Relaxed point defects in HfLu3V4O12 (P21/m)

Each is one defect in a periodic cell, named by the atoms that it adds and removes. Nearby atoms may have rearranged, and its site needn't be the most stable one. Unless it was free, the lattice is the bulk crystal's, which may come from another functional.

One O vacancy (Hf4Lu12O47V16, net moment 0.2 μB), relaxed in r2SCAN:
79
Lattice="-6.9685 0 -7.5806 7.5415 -7.5835 -0.0018 -7.5415 -7.5835 0.0018" pbc="T T T"
O -8.312 -8.084 -7.566
O -8.3 -10.808 -7.549
O -8.311 -3.123 -7.532
Lu -11.088 -5.689 -7.366
Lu -3.548 -5.713 -7.37
Hf -7.167 -13.312 -7.168
Hf -7.145 -5.754 -7.164
O -9.134 -5.68 -6.426
O -1.602 -5.679 -6.418
O -10.885 -8.065 -6.157
O -3.356 -8.097 -6.174
O -3.33 -10.952 -6.123
O -5.965 -9.529 -6.109
O -3.334 -3.343 -6.141
O -5.971 -1.938 -6.102
V -1.418 -7.662 -5.817
V -8.974 -11.354 -5.671
V -5.222 -11.41 -5.69
V -12.752 -7.612 -5.7
V -8.992 -7.621 -5.666
V -5.211 -7.62 -5.699
V -8.961 -3.767 -5.682
V -5.219 -3.821 -5.708
O -4.533 -13.288 -5.393
O -4.537 -5.712 -5.401
O -7.1 -11.951 -5.3
O -7.095 -7.084 -5.294
O 0.441 -7.081 -5.322
O -7.1 -4.383 -5.316
O -8.747 -9.503 -4.983
O -1.193 -9.513 -5.005
Lu -3.249 -9.472 -4.139
Lu -3.244 -1.892 -4.098
Lu -6.818 -9.478 -3.957
Lu 0.725 -9.489 -3.966
O -1.993 -11.906 -3.783
O -4.953 -10.869 -3.784
O -4.94 -8.084 -3.794
O 2.598 -8.083 -3.796
O -2.037 -7.118 -3.837
O -1.994 -4.305 -3.768
O -4.946 -3.303 -3.796
O -9.579 -7.129 -3.747
Lu -7.707 -5.759 -3.598
Lu -0.165 -5.747 -3.638
Lu -3.685 -5.689 -3.452
Lu -3.683 -13.298 -3.436
O -5.756 -5.703 -2.592
O 1.77 -5.684 -2.6
O -7.39 -8.082 -2.302
O 0.137 -8.089 -2.32
O 0.134 -10.811 -2.244
O -2.416 -9.486 -2.177
O 0.154 -3.195 -2.223
O -2.385 -1.904 -2.147
V -1.738 -11.375 -1.869
V -5.514 -7.565 -1.894
V -1.755 -7.577 -1.898
V 2.016 -7.559 -1.907
V -5.536 -3.844 -1.893
V 2.013 -3.829 -1.879
V -1.714 -3.769 -1.839
V 5.808 -7.6 -1.728
O -1.012 -13.263 -1.459
O -1.002 -5.66 -1.467
O -3.631 -11.851 -1.418
O -3.636 -7.106 -1.426
O 3.873 -7.144 -1.399
O -3.621 -4.227 -1.39
O 2.15 -9.489 -1.181
O -5.346 -9.484 -1.138
Hf 0.181 -9.434 -0.403
Hf 0.192 -1.785 -0.398
Lu -3.388 -9.493 -0.185
Lu 4.082 -9.545 -0.209
O 1.396 -12.011 -0.007
O -6.27 -7.177 -0.017
O 1.287 -7.162 -0.019
O 1.383 -4.449 -0.005
